Relaxed point defects in In10Sn6S21 (P1)

Each is one defect in a periodic cell, named by the atoms that it adds and removes. Nearby atoms may have rearranged, and its site needn't be the most stable one. Unless it was free, the lattice is the bulk crystal's, which may come from another functional.

Sn in place of one In atom (In59S126Sn37, charge -1), relaxed in r2SCAN:
222
Lattice="11.6643 -0.0138 -0.0087 0.1154 15.8142 0.0365 0.2044 2.7185 27.876" pbc="T T T"
In 7.907 15.776 0.106
S 5.954 13.927 0.246
S 9.819 13.927 0.244
S 2.054 13.93 0.255
S 2.087 9.811 0.516
S 5.977 9.825 0.488
S 9.868 9.816 0.481
Sn 8.013 11.751 0.941
Sn 0.24 11.754 0.962
Sn 4.127 11.755 0.956
S 11.717 6.744 1.559
S 3.981 6.759 1.571
S 7.85 6.802 1.575
S 5.932 3.634 2.211
S 9.752 3.629 2.214
S 2.007 3.609 2.343
In 2.013 8.178 2.527
In 5.901 8.227 2.52
In 9.799 8.216 2.51
S 3.993 0.287 2.587
S 11.637 0.28 2.58
S 7.812 0.387 2.667
In 4.005 4.903 3.308
In 7.843 4.924 3.288
In 11.685 4.896 3.309
In 1.988 1.472 3.548
S 2.055 12.863 3.705
S 5.943 12.874 3.669
S 9.834 12.869 3.666
In 5.838 1.703 3.814
In 9.803 1.694 3.81
S 3.999 9.561 3.844
S 7.841 9.562 3.848
S 11.691 9.55 3.83
S 2.007 6.526 4.597
S 5.926 6.472 4.677
S 9.767 6.466 4.676
In 4.036 14.378 4.716
In 7.914 14.388 4.682
In 11.789 14.368 4.706
S 4.186 3.316 5.347
S 11.49 3.304 5.349
S 7.841 3.429 5.44
In 5.969 11.293 5.578
In 9.839 11.298 5.582
In 2.073 11.359 5.672
S 5.997 15.842 5.725
S 9.87 15.841 5.725
S 2.099 15.922 5.657
In 3.975 7.995 5.879
In 7.855 7.997 5.899
In 11.737 7.985 5.869
In 5.92 4.675 6.747
S 4.036 12.6 6.741
S 7.9 12.578 6.719
S 11.77 12.591 6.735
Sn 2.001 4.647 6.78
In 9.766 4.67 6.751
S 2.026 9.278 6.982
S 5.915 9.275 7.004
S 9.808 9.274 6.995
S 4.036 6.219 7.775
S 7.848 6.158 7.753
S 11.663 6.203 7.772
Sn 11.55 1.147 8.507
Sn 7.663 1.153 8.497
Sn 3.779 1.194 8.552
S 5.814 3.121 8.839
S 9.692 3.108 8.84
S 1.903 3.119 8.999
S 9.863 14.749 9.134
S 2.079 14.753 9.134
S 5.97 14.753 9.137
In 7.89 12.896 9.322
In 11.785 12.899 9.349
In 4.003 12.91 9.353
Sn 4.003 8.041 9.857
Sn 7.881 8.046 9.918
Sn 11.731 8.019 9.855
S 2.062 11.279 9.87
S 5.948 11.276 9.869
S 9.839 11.274 9.865
Sn 7.222 4.212 10.817
Sn 11.121 4.166 10.815
Sn 3.324 4.241 10.886
S 2.052 6.683 10.973
S 5.948 6.691 11.012
S 9.821 6.669 11.006
S 3.881 1.297 11.219
S 7.746 1.31 11.185
S 11.618 1.293 11.193
In 2.058 15.44 11.614
In 5.951 15.429 11.618
In 9.82 15.426 11.614
S 11.773 13.549 12.016
S 3.989 13.55 12.023
S 7.882 13.555 12.015
In 2.133 11.345 12.378
In 6.015 11.34 12.373
In 9.909 11.334 12.369
S 7.957 9.712 12.743
S 0.183 9.731 12.771
S 4.07 9.723 12.77
S 2.156 3.99 13.347
S 6.067 3.981 13.333
S 9.944 3.958 13.327
Sn 0.582 6.097 13.762
Sn 4.488 6.09 13.764
Sn 8.364 6.058 13.771
S 2.072 15.721 14.185
S 5.965 15.712 14.189
S 9.848 15.708 14.184
Sn 4.551 2.263 14.638
Sn 8.43 2.255 14.637
Sn 0.648 2.265 14.651
In 4.054 13.972 14.71
In 7.942 13.964 14.707
In 11.831 13.961 14.702
S 2.096 12.224 14.786
S 5.984 12.216 14.777
S 9.868 12.21 14.774
S 2.126 7.877 15.311
S 6.015 7.87 15.311
S 9.904 7.867 15.31
Sn 0.219 9.779 15.442
Sn 4.104 9.776 15.439
Sn 7.997 9.762 15.428
S 0.23 5.036 16.263
S 4.123 5.031 16.26
S 8.01 5.022 16.265
S 2.06 1.939 16.987
S 5.949 1.936 16.985
S 9.836 1.93 16.983
S 4.047 14.408 17.302
S 7.934 14.402 17.301
S 11.82 14.398 17.295
In 2.158 6.386 17.417
In 6.048 6.381 17.421
In 9.936 6.379 17.419
S 2.144 10.871 17.959
S 6.033 10.865 17.955
S 9.918 10.862 17.952
In 0.186 3.201 18.3
In 4.076 3.196 18.298
In 7.963 3.187 18.303
In 2.109 15.678 18.641
In 6 15.676 18.642
In 9.883 15.67 18.639
S 4.065 7.666 18.897
S 7.954 7.661 18.895
S 11.843 7.656 18.891
In 4.091 12.335 18.93
In 7.979 12.331 18.929
In 11.868 12.326 18.924
S 2.163 4.636 19.301
S 6.051 4.631 19.302
S 9.941 4.627 19.299
S 4.088 16.972 19.94
S 7.976 16.965 19.944
S 11.865 16.962 19.934
In 2.15 9.429 20.018
In 6.039 9.428 20.017
In 9.925 9.422 20.014
S 9.899 13.647 20.219
S 2.123 13.658 20.223
S 6.01 13.652 20.221
S 0.223 10.772 21.094
S 4.111 10.767 21.091
S 8 10.762 21.091
Sn 3.989 6.06 21.211
Sn 7.88 6.055 21.213
Sn 11.768 6.051 21.21
S 2.101 7.788 21.971
S 5.988 7.782 21.966
S 9.877 7.779 21.964
S 6.033 3.332 22.444
S 9.928 3.327 22.441
S 2.149 3.335 22.452
Sn 0.659 13.183 22.605
Sn 4.546 13.179 22.606
Sn 8.435 13.177 22.605
In 0.315 17.409 22.575
In 4.202 17.405 22.573
In 8.09 17.406 22.59
S 2.225 15.649 23.071
S 6.113 15.646 23.067
S 10.004 15.641 23.065
Sn 3.416 9.268 23.866
Sn 7.301 9.253 23.863
Sn 11.193 9.252 23.863
S 2.289 11.732 24.14
S 6.176 11.722 24.135
S 10.066 11.717 24.135
S 4.086 5.88 24.527
S 7.971 5.881 24.513
S 11.857 5.871 24.522
In 9.915 4.247 24.784
In 2.145 4.263 24.793
In 6.04 4.251 24.786
S 0.31 17.814 25.28
S 4.192 17.809 25.278
S 8.084 17.814 25.278
In 2.271 15.976 25.615
In 6.165 15.983 25.61
In 10.04 15.98 25.609
S 6.054 8.644 26.095
S 9.945 8.641 26.092
S 2.168 8.656 26.097
S 0.363 14.299 26.117
S 4.252 14.295 26.109
S 8.139 14.288 26.097
Sn 0.711 11.637 26.368
Sn 4.597 11.632 26.358
Sn 8.487 11.624 26.352
Sn 7.972 7.047 26.958
Sn 4.085 7.063 26.963
Sn 11.861 7.058 26.964
S 2.164 4.29 27.33
S 6.054 4.29 27.314
S 9.937 4.287 27.312
In 0.329 18.473 27.896
In 4.228 18.467 27.895

In in place of one S atom (In61S125Sn36, charge +1), loosely relaxed in r2SCAN:
222
Lattice="11.6643 -0.0138 -0.0087 0.1154 15.8142 0.0365 0.2044 2.7185 27.876" pbc="T T T"
S 6.045 9.649 0.156
S 2.094 13.816 0.195
S 5.896 13.793 0.21
S 9.812 13.832 0.202
S 2.069 9.682 0.434
S 9.876 9.737 0.455
Sn 4.175 11.569 0.633
Sn 8.052 11.673 0.831
Sn 0.249 11.64 0.887
S 11.519 6.562 1.561
S 3.861 6.671 1.591
S 7.774 6.764 1.731
S 9.705 3.563 2.338
In 1.796 7.938 2.309
S 1.98 3.616 2.388
S 5.868 3.616 2.398
In 5.81 8.26 2.389
In 9.773 8.232 2.551
S 0.151 16.023 2.573
S 4.001 16.032 2.586
S 7.879 15.971 2.566
In 11.644 4.815 3.421
In 7.823 4.905 3.448
In 9.734 1.424 3.502
In 3.933 4.925 3.466
In 1.947 1.509 3.622
In 5.84 1.465 3.566
In 4.311 10.358 3.622
S 9.8 12.937 3.681
S 1.98 12.984 3.659
S 0.244 9.459 3.773
S 5.785 12.575 3.876
S 8.173 9.668 3.974
S 9.837 6.458 4.741
S 2.105 6.565 4.701
In 3.942 14.359 4.682
S 5.79 6.566 4.811
In 8.025 14.422 4.794
In 11.779 14.351 4.791
In 9.777 11.221 5.508
In 2.172 11.251 5.521
S 0.076 3.494 5.589
S 3.951 3.458 5.579
S 7.826 3.518 5.58
S 5.995 15.807 5.608
S 2.082 15.945 5.697
S 9.903 15.998 5.683
In 0.113 8.019 5.944
In 7.901 8.048 5.929
In 3.909 7.853 6.185
In 5.921 11.664 6.217
S 0.138 12.506 6.685
In 5.888 4.746 6.84
S 8.048 12.707 6.843
In 2.022 4.675 6.871
In 9.788 4.752 6.857
S 5.874 9.331 6.946
S 3.844 12.793 6.893
S 2.04 9.278 7.1
S 9.873 9.275 7.076
S 0.106 6.223 7.829
S 7.834 6.278 7.813
S 3.941 6.113 7.983
Sn 3.811 1.237 8.585
Sn 7.694 1.253 8.577
Sn 11.588 1.254 8.596
S 5.825 3.171 8.919
S 9.691 3.206 8.928
S 1.924 3.159 8.951
S 2.045 14.834 9.183
S 5.988 14.824 9.171
S 9.882 14.796 9.16
In 11.782 12.929 9.296
In 3.987 13.017 9.477
In 7.923 12.997 9.472
Sn 7.867 8.122 9.931
Sn 11.777 8.133 9.917
S 2.063 11.336 9.891
S 9.843 11.311 9.883
S 5.953 11.351 9.858
Sn 3.99 8.236 10.149
Sn 3.324 4.323 10.901
Sn 7.208 4.274 10.905
Sn 11.082 4.334 10.889
S 9.834 6.772 11.014
S 2.05 6.786 11.106
S 5.956 6.772 11.081
S 3.865 1.359 11.246
S 7.775 1.357 11.237
S 11.637 1.374 11.259
In 9.863 15.474 11.646
In 2.04 15.497 11.656
In 5.952 15.502 11.651
S 11.772 13.575 12.037
S 4.002 13.604 12.051
S 7.876 13.6 12.053
In 2.098 11.383 12.388
In 6.03 11.379 12.375
In 9.92 11.352 12.384
S 4.067 9.752 12.73
S 0.182 9.736 12.771
S 7.954 9.748 12.752
S 9.926 4.016 13.332
S 2.165 4.027 13.354
S 6.046 3.994 13.356
Sn 0.591 6.143 13.779
Sn 4.473 6.105 13.809
Sn 8.357 6.131 13.782
S 2.08 15.739 14.214
S 5.971 15.735 14.213
S 9.849 15.722 14.207
Sn 0.634 2.293 14.619
Sn 4.52 2.268 14.637
Sn 8.409 2.279 14.619
In 4.057 13.993 14.736
In 7.946 13.979 14.736
In 11.831 13.971 14.696
S 2.105 12.231 14.787
S 5.977 12.228 14.782
S 9.869 12.218 14.785
S 2.134 7.888 15.321
S 6.018 7.888 15.324
S 9.902 7.887 15.32
Sn 8.003 9.797 15.439
Sn 0.225 9.791 15.452
Sn 4.119 9.785 15.455
S 8.006 5.031 16.25
S 0.226 5.036 16.262
S 4.116 5.036 16.266
S 2.054 1.945 16.978
S 5.943 1.94 16.979
S 9.831 1.934 16.972
S 4.049 14.414 17.3
S 7.929 14.405 17.305
S 11.817 14.396 17.285
In 2.15 6.381 17.419
In 6.048 6.378 17.414
In 9.933 6.372 17.408
S 2.152 10.851 17.913
S 6.02 10.855 17.92
S 9.912 10.852 17.917
In 0.177 3.205 18.278
In 4.066 3.192 18.287
In 7.955 3.194 18.276
In 2.105 15.681 18.621
In 5.994 15.682 18.635
In 9.887 15.677 18.62
S 4.058 7.661 18.892
S 7.947 7.653 18.884
S 11.837 7.65 18.878
In 0.215 12.317 18.878
In 4.088 12.322 18.901
In 7.973 12.312 18.893
S 2.163 4.634 19.303
S 6.048 4.632 19.298
S 9.932 4.626 19.294
S 4.082 16.972 19.923
S 7.975 16.968 19.917
S 11.864 16.964 19.911
In 2.15 9.406 19.979
In 6.029 9.407 19.984
In 9.911 9.406 19.98
S 2.132 13.639 20.181
S 6.012 13.634 20.194
S 9.901 13.629 20.183
S 0.222 10.751 21.044
S 4.104 10.745 21.064
S 7.987 10.736 21.061
Sn 3.971 6.033 21.187
Sn 7.852 6.036 21.181
Sn 11.741 6.018 21.178
S 2.082 7.766 21.946
S 9.87 7.765 21.941
S 5.979 7.777 21.954
S 2.153 3.348 22.447
S 6.041 3.338 22.441
S 9.928 3.323 22.447
Sn 0.643 13.16 22.522
Sn 4.551 13.18 22.537
Sn 8.483 13.25 22.507
In 0.328 17.415 22.529
In 4.202 17.41 22.536
In 8.085 17.407 22.527
S 6.111 15.637 23.006
S 10 15.641 23.003
S 2.228 15.652 23.012
Sn 7.361 9.266 23.736
Sn 3.412 9.217 23.775
Sn 11.208 9.247 23.77
S 2.27 11.684 24.013
S 6.21 11.685 24.049
S 10.092 11.717 23.996
S 0.205 5.863 24.51
S 4.106 5.875 24.536
S 7.965 5.863 24.537
In 6.035 4.228 24.8
In 2.167 4.266 24.788
In 9.926 4.253 24.781
S 4.207 17.783 25.233
S 8.067 17.757 25.243
S 0.303 17.764 25.258
In 6.146 15.929 25.541
In 10.062 15.93 25.546
In 2.274 15.935 25.55
S 4.228 14.198 25.946
S 9.963 8.617 26.048
S 6.062 8.677 26.049
S 8.165 14.253 26.016
S 2.169 8.624 26.069
S 0.371 14.238 26.062
Sn 4.69 11.338 26.177
Sn 0.726 11.573 26.185
Sn 8.497 11.592 26.219
Sn 11.872 7.029 26.913
Sn 7.999 7.087 26.923
Sn 4.102 7.088 26.95
S 2.17 4.226 27.323
S 6.052 4.203 27.345
S 9.943 4.215 27.314
In 0.349 18.396 27.838
In 4.217 18.376 27.832
In 8.116 18.379 27.809

In in place of one S atom (In61S125Sn36, charge +3), relaxed in r2SCAN:
222
Lattice="11.6643 -0.0138 -0.0087 0.1154 15.8142 0.0365 0.2044 2.7185 27.876" pbc="T T T"
In 7.877 15.741 0.028
S 2.023 13.899 0.217
S 5.94 14.01 0.21
S 9.807 14.007 0.194
S 9.79 9.747 0.442
S 5.912 9.779 0.485
S 2.022 9.833 0.571
Sn 0.105 11.617 1.002
Sn 3.988 11.6 1.009
Sn 7.881 11.575 0.95
S 7.831 6.747 1.608
S 3.852 6.784 1.638
S 0.132 6.787 1.66
S 5.848 3.668 2.339
S 9.798 3.661 2.344
S 1.987 3.645 2.371
In 5.918 8.261 2.549
In 9.751 8.254 2.533
S 3.913 0.285 2.572
S 7.79 0.331 2.559
S 11.669 0.276 2.561
In 2.003 8.352 2.688
In 3.918 4.961 3.446
In 7.825 4.957 3.402
In 0.071 4.961 3.463
In 1.96 1.541 3.619
In 9.743 1.581 3.642
In 5.843 1.595 3.651
S 2.042 12.875 3.723
S 5.939 12.896 3.709
S 9.815 12.899 3.706
S 3.994 9.578 3.867
S 7.842 9.567 3.854
S 11.67 9.569 3.859
S 2 6.522 4.747
S 5.854 6.529 4.668
S 9.804 6.515 4.678
In 4.008 14.398 4.706
In 7.894 14.402 4.712
In 11.78 14.39 4.702
S 7.828 3.487 5.493
S 3.951 3.503 5.562
S 11.717 3.495 5.57
In 2.05 11.445 5.742
In 5.948 11.411 5.688
In 9.824 11.401 5.678
S 2.08 15.94 5.674
S 5.97 15.948 5.672
S 9.856 15.943 5.67
In 7.848 8.052 5.941
In 11.711 8.044 5.952
In 3.975 8.054 5.962
In 5.897 4.737 6.829
In 9.77 4.736 6.826
S 4.01 12.692 6.786
S 7.888 12.681 6.776
S 11.757 12.682 6.78
In 2.006 4.762 6.863
S 2.014 9.345 7.011
S 5.918 9.346 7.025
S 9.782 9.342 7.026
S 7.834 6.235 7.766
S 3.965 6.254 7.821
S 11.718 6.25 7.816
Sn 3.789 1.199 8.524
Sn 7.674 1.177 8.511
Sn 11.558 1.181 8.509
S 1.921 3.17 8.903
S 5.815 3.151 8.875
S 9.689 3.151 8.874
S 2.08 14.811 9.158
S 5.971 14.808 9.154
S 9.861 14.804 9.152
In 11.779 12.949 9.393
In 4.004 12.959 9.396
In 7.892 12.953 9.388
S 2.06 11.322 9.877
S 5.95 11.317 9.873
S 9.835 11.312 9.873
Sn 11.759 8.131 9.99
Sn 3.987 8.158 10.017
Sn 7.881 8.22 10.1
Sn 3.379 4.222 10.841
Sn 7.271 4.194 10.827
Sn 11.147 4.192 10.826
S 2.049 6.745 11.063
S 5.941 6.764 11.078
S 9.823 6.751 11.061
S 11.638 1.348 11.204
S 3.87 1.358 11.213
S 7.756 1.355 11.207
In 2.064 15.484 11.635
In 5.954 15.476 11.635
In 9.838 15.467 11.633
S 4.006 13.585 12.026
S 7.889 13.582 12.026
S 11.775 13.577 12.026
In 2.118 11.378 12.381
In 6 11.392 12.375
In 9.905 11.385 12.373
S 4.064 9.743 12.737
S 7.95 9.745 12.732
S 0.174 9.75 12.752
S 2.174 3.971 13.292
S 6.074 3.972 13.295
S 9.947 3.953 13.291
Sn 4.586 6.147 13.645
Sn 0.689 6.147 13.658
Sn 8.452 6.117 13.676
S 2.08 15.721 14.193
S 5.971 15.717 14.196
S 9.856 15.704 14.196
Sn 0.612 2.285 14.556
Sn 4.503 2.299 14.565
Sn 8.392 2.267 14.552
In 4.061 13.979 14.7
In 7.943 13.969 14.722
In 11.838 13.964 14.716
S 2.105 12.229 14.789
S 5.985 12.217 14.788
S 9.874 12.211 14.784
S 2.139 7.874 15.29
S 6.031 7.878 15.275
S 9.916 7.885 15.282
Sn 0.228 9.785 15.429
Sn 4.115 9.769 15.421
Sn 8.004 9.771 15.424
S 0.238 4.996 16.218
S 4.128 4.979 16.213
S 8.013 5.016 16.213
S 2.056 1.899 16.952
S 5.947 1.899 16.957
S 9.84 1.898 16.95
In 2.178 6.326 17.342
In 6.034 6.349 17.341
In 9.963 6.336 17.322
S 4.052 14.414 17.298
S 7.934 14.353 17.331
S 11.826 14.361 17.318
S 9.953 10.836 17.945
S 6.025 10.843 17.968
S 2.179 10.867 17.958
In 0.171 3.168 18.205
In 4.046 3.155 18.195
In 7.946 3.151 18.177
In 9.89 15.644 18.608
In 2.103 15.668 18.622
In 6.011 15.658 18.629
S 4.086 7.62 18.836
In 4.12 12.352 18.844
S 0.18 7.648 18.855
S 7.939 7.664 18.872
In 0.22 12.295 18.944
In 8.011 12.262 18.941
S 2.153 4.608 19.26
S 6.08 4.616 19.251
S 9.92 4.639 19.253
S 4.091 16.958 19.905
S 7.986 16.954 19.896
S 11.86 16.954 19.9
In 2.13 9.352 19.954
In 6.096 9.371 20.014
In 9.947 9.403 20.021
S 2.16 13.612 20.211
S 5.999 13.607 20.226
S 9.93 13.62 20.233
Sn 7.876 5.92 20.945
Sn 3.983 5.956 21.041
Sn 11.788 5.977 21.035
S 4.114 10.65 21.134
S 0.252 10.683 21.131
S 8.023 10.726 21.085
S 2.161 7.712 21.902
S 5.955 7.699 21.975
S 9.92 7.722 21.971
S 2.139 3.327 22.398
S 6.041 3.327 22.364
S 9.92 3.351 22.361
Sn 0.841 13.301 22.539
In 0.304 17.422 22.507
In 4.198 17.424 22.496
In 8.099 17.424 22.48
Sn 8.6 13.164 22.551
Sn 4.717 13.352 22.61
S 2.207 15.655 23.052
S 6.116 15.675 23.075
S 9.96 15.678 23.07
Sn 3.908 9.275 23.323
Sn 11.376 9.091 23.696
Sn 7.654 8.453 23.997
S 2.29 11.732 24.109
S 6.098 11.653 24.106
S 10.096 11.558 24.17
S 4.079 5.815 24.509
S 0.257 5.85 24.54
S 7.972 5.85 24.644
In 6.033 4.166 24.725
In 9.968 4.189 24.712
In 2.17 4.15 24.78
S 4.17 17.823 25.223
S 11.948 17.832 25.209
S 8.047 17.946 25.264
In 2.247 15.955 25.602
In 6.14 15.973 25.624
In 10.012 15.983 25.607
Sn 4.353 11.674 26.029
S 9.972 8.437 26.08
Sn 0.455 11.693 26.052
S 0.297 14.313 26.111
S 4.206 14.31 26.12
S 8.093 14.296 26.081
S 6.082 8.43 26.176
Sn 8.211 11.578 26.152
Sn 4.348 6.619 26.953
Sn 11.633 6.626 26.995
Sn 8.014 7.042 27.228
S 2.144 4.273 27.33
S 5.932 4.386 27.287
S 10.004 4.385 27.268
In 2.187 9.023 27.545
In 0.335 18.413 27.888
In 4.159 18.4 27.895

In in place of one S atom (In61S125Sn36, charge +5), relaxed in r2SCAN:
222
Lattice="11.6643 -0.0138 -0.0087 0.1154 15.8142 0.0365 0.2044 2.7185 27.876" pbc="T T T"
In 7.859 15.673 0.089
S 2.017 13.946 0.213
S 5.878 14.069 0.218
S 9.823 14.059 0.208
In 1.957 5.145 0.406
S 5.865 9.739 0.482
S 9.766 9.743 0.487
S 1.99 9.843 0.546
Sn 7.824 11.494 0.971
Sn 3.936 11.565 1.043
Sn 11.716 11.558 1.038
S 0.176 6.69 1.589
S 3.78 6.677 1.577
S 7.813 6.737 1.633
S 5.825 3.69 2.384
S 9.797 3.685 2.376
S 1.983 3.664 2.52
S 3.883 0.315 2.589
S 11.635 0.299 2.579
S 7.766 0.391 2.559
In 1.992 8.303 2.586
In 5.936 8.282 2.571
In 9.706 8.28 2.568
In 7.816 4.963 3.451
In 3.969 5.021 3.563
In 11.664 5.004 3.558
In 1.917 1.478 3.684
In 5.799 1.623 3.689
In 9.723 1.625 3.693
S 2.031 12.868 3.731
S 5.922 12.896 3.719
S 9.797 12.888 3.713
S 3.974 9.5 3.802
S 11.679 9.494 3.799
S 7.825 9.566 3.885
S 5.847 6.541 4.678
S 9.806 6.535 4.675
In 4.001 14.403 4.697
In 7.875 14.42 4.687
In 11.748 14.388 4.687
S 1.997 6.511 4.761
S 7.838 3.505 5.536
S 0.063 3.469 5.59
S 3.946 3.481 5.596
In 5.937 11.446 5.721
In 9.797 11.436 5.715
S 2.062 15.896 5.727
S 5.964 15.949 5.682
S 9.83 15.939 5.678
In 2.034 11.49 5.78
In 3.95 8.068 5.971
In 7.83 8.106 6.01
In 11.71 8.057 5.966
S 4 12.725 6.796
S 7.871 12.721 6.783
S 11.736 12.715 6.789
In 9.777 4.749 6.875
In 1.999 4.786 6.896
In 5.886 4.758 6.883
S 2.003 9.373 6.998
S 5.878 9.376 7.036
S 9.792 9.369 7.034
S 3.961 6.274 7.833
S 7.834 6.266 7.777
S 11.706 6.254 7.819
Sn 3.784 1.181 8.492
Sn 7.67 1.155 8.479
Sn 11.557 1.162 8.482
S 5.822 3.146 8.896
S 9.694 3.145 8.894
S 1.924 3.162 8.911
S 2.076 14.822 9.176
S 5.968 14.819 9.172
S 9.854 14.814 9.167
In 4 12.964 9.405
In 7.886 12.958 9.399
In 11.775 12.956 9.399
S 2.058 11.325 9.866
S 5.947 11.318 9.871
S 9.833 11.314 9.866
Sn 4.006 8.269 10.101
Sn 7.898 8.3 10.149
Sn 11.783 8.264 10.111
Sn 3.476 4.115 10.839
Sn 7.379 4.08 10.835
Sn 11.26 4.093 10.822
S 2.057 6.799 11.095
S 5.947 6.811 11.09
S 9.83 6.806 11.094
S 3.872 1.36 11.194
S 7.755 1.354 11.19
S 11.639 1.352 11.187
In 2.068 15.49 11.648
In 9.84 15.47 11.648
In 5.955 15.477 11.654
S 4.003 13.586 12.016
S 7.887 13.586 12.015
S 11.771 13.581 12.011
In 2.126 11.405 12.371
In 6.004 11.415 12.373
In 9.903 11.411 12.368
S 0.179 9.756 12.719
S 4.068 9.752 12.722
S 7.955 9.756 12.723
S 2.166 3.95 13.244
S 9.941 3.939 13.233
S 6.061 3.953 13.243
Sn 0.822 6.22 13.526
Sn 4.714 6.222 13.496
Sn 8.594 6.204 13.516
S 2.066 15.736 14.186
S 5.955 15.727 14.198
S 9.84 15.724 14.192
Sn 0.545 2.348 14.549
Sn 8.325 2.34 14.537
Sn 4.431 2.365 14.549
In 4.047 13.994 14.7
In 7.932 13.988 14.72
In 11.826 13.985 14.691
S 2.093 12.23 14.776
S 5.978 12.217 14.783
S 9.87 12.216 14.775
S 2.164 7.864 15.276
S 6.051 7.881 15.259
S 9.939 7.876 15.263
Sn 0.25 9.765 15.423
Sn 4.13 9.765 15.424
Sn 8.022 9.77 15.427
S 0.244 4.939 16.225
S 4.131 4.931 16.218
S 8.016 4.961 16.205
S 2.061 1.88 16.939
S 5.945 1.894 16.948
S 9.847 1.897 16.938
In 2.188 6.288 17.31
In 6.057 6.306 17.278
In 9.976 6.291 17.273
S 4.052 14.412 17.299
S 7.945 14.356 17.328
S 11.841 14.41 17.288
S 6.041 10.837 17.948
S 9.997 10.845 17.929
S 2.184 10.879 17.95
In 7.937 3.151 18.138
In 4.028 3.142 18.166
In 0.178 3.154 18.183
In 2.122 15.687 18.643
In 6.01 15.661 18.613
In 9.896 15.662 18.597
S 0.181 7.637 18.844
S 4.075 7.619 18.826
In 4.147 12.348 18.846
In 0.236 12.36 18.844
S 7.963 7.663 18.858
In 8.03 12.265 18.917
S 2.154 4.615 19.267
S 6.073 4.654 19.257
S 9.909 4.654 19.257
In 2.187 9.315 19.904
S 4.102 16.964 19.913
S 7.983 16.959 19.879
S 11.862 16.959 19.906
In 6.129 9.369 20.001
In 9.934 9.351 19.969
S 2.153 13.604 20.209
S 6.019 13.617 20.224
S 9.965 13.627 20.212
Sn 7.933 5.877 20.885
Sn 4.048 5.936 20.979
Sn 11.807 5.936 20.987
S 8.057 10.731 21.046
S 0.272 10.643 21.11
S 4.142 10.639 21.115
S 2.175 7.748 21.927
S 6.006 7.728 21.989
S 9.992 7.741 21.999
S 6.057 3.338 22.344
S 9.904 3.35 22.335
S 2.142 3.339 22.373
In 8.092 17.425 22.417
Sn 8.599 13.191 22.504
Sn 0.815 13.387 22.53
In 0.293 17.445 22.5
In 4.201 17.448 22.491
Sn 4.712 13.348 22.574
S 2.191 15.688 23.084
S 6.11 15.712 23.111
S 9.931 15.714 23.107
Sn 4.16 9.179 23.286
Sn 11.83 9.204 23.285
Sn 7.984 8.33 24.057
S 6.062 11.649 24.122
S 10.029 11.627 24.131
S 2.211 11.775 24.083
S 0.238 5.809 24.441
S 4.049 5.801 24.433
In 6.019 4.12 24.724
In 9.923 4.111 24.722
S 7.973 5.804 24.697
In 2.135 4.086 24.777
S 4.16 17.873 25.215
S 11.93 17.878 25.211
S 8.046 18.074 25.37
In 2.223 15.936 25.628
In 10.007 15.954 25.641
In 6.089 15.959 25.653
Sn 8.105 11.593 25.988
Sn 0.338 11.682 25.992
Sn 4.216 11.653 26.016
S 4.173 14.31 26.139
S 8.048 14.324 26.115
S 11.924 14.309 26.136
S 6.075 8.381 26.256
S 9.883 8.376 26.257
Sn 4.386 6.621 26.757
Sn 11.568 6.612 26.759
S 2.126 4.323 27.329
S 5.811 4.512 27.293
S 10.106 4.511 27.291
Sn 7.98 7.024 27.419
In 0.343 18.456 27.9
In 4.117 18.451 27.902
